Relaxed structures: P3121 AlAsO4(0001) on P-3m1 Hf2N2S(0001)

4 cells of AlAsO4(0001) on 7 of Hf2N2S(0001), with [11-20] along [5-4-10]; the film is strained by −4.7% and −4.7% in the plane and +2.7% along its normal. The learned potential PET-MAD placed the film on the substrate, for up to three pairs of terminations. DFT then relaxed up to 6 Å on each side of the interface, with the rest of the substrate held and the rest of the film rigid, and the same atoms of each slab alone.

The interface (20 Al, 20 As, 56 Hf, 56 N, 80 O and 28 S atoms), relaxed in r2SCAN+rVV10:
260
Lattice="-1.7854 9.2773 0 -7.1416 -6.1848 0 0 0 57.6" pbc="T T F"
N -7.142 -4.122 6.905
N -5.357 -1.029 6.905
N -1.786 -1.029 6.905
N -7.142 2.063 6.905
N -3.572 2.063 6.905
N -5.357 5.155 6.905
N -1.786 5.155 6.905
Hf -7.142 -2.061 7.438
Hf -3.572 -2.061 7.438
Hf -5.357 1.032 7.438
Hf -1.786 1.032 7.438
Hf -7.142 4.124 7.438
Hf -3.572 4.124 7.438
Hf -1.786 7.217 7.438
S -7.14 -6.182 9.332
S -5.355 -3.09 9.332
S -7.14 0.003 9.332
S -3.57 0.003 9.332
S -5.355 3.095 9.332
S -1.784 3.095 9.332
S -3.57 6.188 9.332
Hf -7.143 -4.123 11.217
Hf -5.357 -1.031 11.217
Hf -1.787 -1.031 11.217
Hf -7.143 2.062 11.217
Hf -3.572 2.062 11.217
Hf -5.357 5.154 11.217
Hf -1.787 5.154 11.217
N -7.142 -2.062 11.667
N -3.571 -2.062 11.667
N -5.356 1.031 11.667
N -1.785 1.031 11.667
N -7.142 4.123 11.667
N -3.571 4.123 11.667
N -1.785 7.216 11.667
N -7.142 -4.123 13.387
N -5.356 -1.031 13.387
N -1.785 -1.031 13.387
N -7.142 2.062 13.387
N -3.571 2.062 13.387
N -5.356 5.154 13.387
N -1.785 5.154 13.387
Hf -7.142 -2.062 13.832
Hf -3.571 -2.062 13.832
Hf -5.356 1.031 13.832
Hf -1.785 1.031 13.832
Hf -7.142 4.123 13.832
Hf -3.571 4.123 13.832
Hf -1.785 7.216 13.832
S -5.356 -3.092 15.724
S -7.142 0 15.724
S -3.571 0 15.724
S 0 0 15.724
S -5.356 3.092 15.724
S -1.785 3.092 15.724
S -3.571 6.185 15.724
Hf -7.142 -4.123 17.616
Hf -5.356 -1.031 17.616
Hf -1.785 -1.031 17.616
Hf -7.142 2.062 17.616
Hf -3.571 2.062 17.616
Hf -5.356 5.154 17.616
Hf -1.785 5.154 17.616
N -7.142 -2.062 18.061
N -3.571 -2.062 18.061
N -5.356 1.031 18.061
N -1.785 1.031 18.061
N -7.142 4.123 18.061
N -3.571 4.123 18.061
N -1.785 7.216 18.061
N -7.142 -4.123 19.781
N -5.356 -1.031 19.781
N -1.785 -1.031 19.781
N -7.142 2.062 19.781
N -3.571 2.062 19.781
N -5.356 5.154 19.781
N -1.785 5.154 19.781
Hf -7.142 -2.062 20.226
Hf -3.571 -2.062 20.226
Hf -5.356 1.031 20.226
Hf -1.785 1.031 20.226
Hf -7.142 4.123 20.226
Hf -3.571 4.123 20.226
Hf -1.785 7.216 20.226
S -5.356 -3.092 22.118
S -7.142 0 22.118
S -3.571 0 22.118
S 0 0 22.118
S -5.356 3.092 22.118
S -1.785 3.092 22.118
S -3.571 6.185 22.118
Hf -7.142 -4.123 24.01
Hf -5.356 -1.031 24.01
Hf -1.785 -1.031 24.01
Hf -7.142 2.062 24.01
Hf -3.571 2.062 24.01
Hf -5.356 5.154 24.01
Hf -1.785 5.154 24.01
N -7.142 -2.062 24.455
N -3.571 -2.062 24.455
N -5.356 1.031 24.455
N -1.785 1.031 24.455
N -7.142 4.123 24.455
N -3.571 4.123 24.455
N -1.785 7.216 24.455
N -7.134 -4.108 26.173
N -5.348 -1.024 26.171
N -1.788 -1.036 26.177
N -7.141 2.054 26.167
N -3.57 2.053 26.179
N -5.362 5.158 26.181
N -1.792 5.151 26.172
Hf -3.575 -2.058 26.598
Hf -7.143 -2.044 26.624
Hf -5.362 1.035 26.632
Hf -1.769 1.033 26.615
Hf -7.143 4.112 26.621
Hf -3.579 4.11 26.618
Hf -1.774 7.212 26.619
S -0.018 0.047 28.443
S -5.358 -3.032 28.537
S -7.132 -0.071 28.537
S -3.589 0.001 28.548
S -5.366 3.073 28.52
S -1.802 3.111 28.534
S -3.556 6.16 28.493
Hf -7.141 -4.157 30.274
Hf -1.72 -1.042 30.294
Hf -5.41 5.175 30.286
Hf -3.487 1.938 30.444
Hf -1.853 5.268 30.367
Hf -5.237 -1.016 30.566
Hf -7.088 2.124 30.841
N -1.74 7.277 30.805
N -3.467 -2.094 30.857
N -1.641 0.948 30.872
N -3.651 4.013 30.909
N -7.168 4.266 30.873
N -5.243 1.001 31.009
N -7.285 -1.989 31.079
O -2.874 5.64 32.567
O -5.347 -1.459 32.841
Al -3.574 3.938 32.803
Al -7.064 -1.846 32.897
O -7.351 2.264 32.859
O -2.862 2.263 32.869
O -5.234 3.938 33.284
O -7.487 -3.329 33.701
O -7.651 -0.422 33.838
As -1.628 1.795 33.989
As -6.308 2.878 34.015
O -3.002 -0.842 34.126
As -2.153 5.917 34.083
O -0.873 0.334 34.225
As -4.465 -1.566 34.33
O -2.676 4.343 34.574
O -4.373 -3.199 34.676
O -5.444 1.602 34.668
O -2.755 6.97 35.168
O -7.112 3.621 35.287
O -5.587 -1.03 35.471
Al -1.632 -0.688 35.549
O -2.39 1.947 35.509
Al -5.205 -4.048 35.971
Al -5.978 0.59 35.992
Al -2.719 3.518 36.178
O -6.817 -3.629 36.505
O -3.052 -0.719 36.641
O -7.575 0.838 36.604
O -4.301 4.041 36.608
O -0.57 -0.479 37.091
O -5.025 1.039 37.372
O -1.601 4.129 37.364
O -4.36 -3.582 37.458
As -8.195 1.848 37.809
As -7.302 -2.777 37.865
As -3.645 0.248 37.857
As -4.704 5.007 37.925
O -6.244 -1.572 38.335
O -2.673 1.521 38.335
O -7.137 3.067 38.335
O -3.566 6.159 38.335
O -7.465 -3.742 39.232
O -3.894 -0.649 39.232
O -8.357 0.897 39.232
O -4.787 3.989 39.232
Al -5.267 -1.559 39.789
Al -1.696 1.533 39.789
Al -6.16 3.08 39.789
Al -2.589 6.172 39.789
O -4.711 -3.106 40.358
O -1.14 -0.014 40.358
O -5.604 1.532 40.358
O -2.033 4.625 40.358
O -6.093 -0.935 41.208
O -2.522 2.157 41.208
O -6.986 3.703 41.208
O -3.415 6.796 41.208
As -5.247 -3.97 41.702
As -1.676 -0.878 41.702
As -6.14 0.668 41.702
As -2.569 3.761 41.702
O -6.821 -3.632 42.171
O -3.251 -0.539 42.171
O -7.714 1.007 42.171
O -4.143 4.099 42.171
O -4.334 -3.607 43.071
O -0.763 -0.515 43.071
O -5.227 1.031 43.071
O -1.656 4.124 43.071
Al -7.321 -2.792 43.626
Al -3.75 0.3 43.626
Al -8.213 1.847 43.626
Al -4.643 4.939 43.626
O -6.258 -1.537 44.193
O -2.687 1.555 44.193
O -7.15 3.102 44.193
O -3.58 6.194 44.193
O -7.448 -3.816 45.046
O -3.877 -0.724 45.046
O -8.34 0.823 45.046
O -4.769 3.915 45.046
As -5.241 -1.568 45.537
As -1.671 1.524 45.537
As -6.134 3.071 45.537
As -2.563 6.163 45.537
O -5.604 1.552 45.985
O -2.024 4.648 45.986
O -4.793 -3.094 46.058
O -1.221 -0.004 46.056
O -5.969 -0.899 46.902
O -2.398 2.196 46.899
O -6.915 3.633 46.905
O -3.339 6.733 46.905
Al -5.263 -4.03 47.461
Al -1.693 -0.933 47.464
Al -5.975 0.759 47.519
Al -2.398 3.853 47.515
O -7.498 1.192 48.188
O -3.92 4.293 48.185
O -6.855 -3.916 48.255
O -3.289 -0.819 48.253
O -4.802 1.327 48.724
O -1.224 4.421 48.719
O -4.284 -3.647 48.855
O -0.707 -0.55 48.856
As -7.068 -2.531 49.41
As -3.497 0.571 49.407
O -5.725 -1.566 49.553
O -2.151 1.524 49.559
Al -3.928 -1.995 49.664
Al -0.348 1.09 49.67
As -8.192 1.694 49.651
As -4.618 4.8 49.652
O -7.834 3.268 50.213
O -4.251 6.378 50.191
O -7.28 -3.577 50.691
O -3.712 -0.482 50.685
O -4.858 3.618 50.709
O -1.291 6.699 50.704

The strained slab of P3121 AlAsO4(0001) alone (20 Al, 20 As and 80 O atoms), relaxed in r2SCAN+rVV10:
120
Lattice="-1.7854 9.2773 0 -7.1416 -6.1848 0 0 0 32" pbc="T T F"
O -3.207 5.515 6.881
O -5.254 -1.653 7.252
O -2.658 2.371 7.274
O -7.734 2.459 7.251
O -5.312 3.781 7.512
Al -3.627 3.84 7.5
O -7.847 -0.217 7.949
Al -6.781 -1.549 8.114
As -2.343 6.011 8.244
O -7.436 -3.12 8.282
As -6.54 2.848 8.259
O -2.974 -0.675 8.54
As -1.556 1.97 8.512
As -4.314 -1.596 8.663
O -0.837 0.507 8.763
O -5.611 1.563 8.917
O -2.7 4.469 9.02
O -4.127 -3.127 9.292
O -2.77 7.076 9.402
O -5.768 -1.025 9.612
O -6.998 3.656 9.705
Al -1.588 -0.623 9.963
O -2.436 2.099 9.971
Al -5.988 0.645 10.325
Al -5.138 -4.065 10.421
Al -2.716 3.669 10.636
O -6.768 -3.593 10.924
O -3.039 -0.714 11.043
O -7.561 0.816 11.036
O -4.316 4.114 11.049
O -2.34 8.779 11.518
O -4.994 1 11.701
O -1.561 4.181 11.816
O -4.396 -3.566 11.964
As -8.166 1.846 12.23
As -7.276 -2.768 12.293
As -3.62 0.253 12.271
As -4.719 5.048 12.382
O -6.229 -1.559 12.764
O -2.658 1.533 12.764
O -7.122 3.079 12.764
O -3.551 6.172 12.764
O -7.45 -3.729 13.661
O -3.879 -0.637 13.661
O -8.342 0.909 13.661
O -4.772 4.002 13.661
Al -5.252 -1.546 14.218
Al -1.681 1.546 14.218
Al -6.145 3.092 14.218
Al -2.574 6.185 14.218
O -4.696 -3.094 14.787
O -1.125 -0.001 14.787
O -5.589 1.545 14.787
O -2.018 4.637 14.787
O -6.078 -0.923 15.636
O -2.507 2.17 15.636
O -6.971 3.716 15.636
O -3.4 6.808 15.636
As -5.232 -3.958 16.131
As -1.661 -0.865 16.131
As -6.125 0.681 16.131
As -2.554 3.773 16.131
O -6.806 -3.619 16.6
O -3.236 -0.527 16.6
O -7.699 1.019 16.6
O -4.128 4.112 16.6
O -4.319 -3.595 17.5
O -0.748 -0.502 17.5
O -5.212 1.044 17.5
O -1.641 4.136 17.5
Al -7.306 -2.779 18.055
Al -3.735 0.313 18.055
Al -8.198 1.859 18.055
Al -4.628 4.952 18.055
O -6.243 -1.525 18.621
O -2.672 1.568 18.621
O -7.135 3.114 18.621
O -3.565 6.207 18.621
O -7.433 -3.803 19.475
O -3.862 -0.711 19.475
O -8.325 0.835 19.475
O -4.754 3.928 19.475
As -5.226 -1.555 19.966
As -1.656 1.537 19.966
As -6.119 3.083 19.966
As -2.548 6.176 19.966
O -5.589 1.565 20.414
O -2.009 4.66 20.415
O -4.778 -3.082 20.487
O -1.206 0.009 20.485
O -5.954 -0.886 21.331
O -2.383 2.209 21.328
O -6.9 3.646 21.334
O -3.324 6.746 21.334
Al -5.248 -4.017 21.89
Al -1.678 -0.92 21.893
Al -5.96 0.772 21.948
Al -2.383 3.866 21.944
O -7.483 1.204 22.617
O -3.905 4.305 22.614
O -6.84 -3.904 22.683
O -3.274 -0.807 22.682
O -1.209 4.434 23.148
O -4.787 1.34 23.153
O -4.269 -3.635 23.284
O -0.692 -0.537 23.285
As -7.053 -2.518 23.839
As -3.482 0.583 23.836
O -5.71 -1.554 23.982
O -2.136 1.536 23.988
Al -3.913 -1.983 24.093
Al -0.333 1.102 24.099
As -8.177 1.707 24.08
As -4.603 4.812 24.081
O -7.819 3.28 24.642
O -4.236 6.391 24.62
O -7.265 -3.564 25.12
O -3.697 -0.469 25.114
O -8.417 0.527 25.133
O -4.843 3.631 25.138
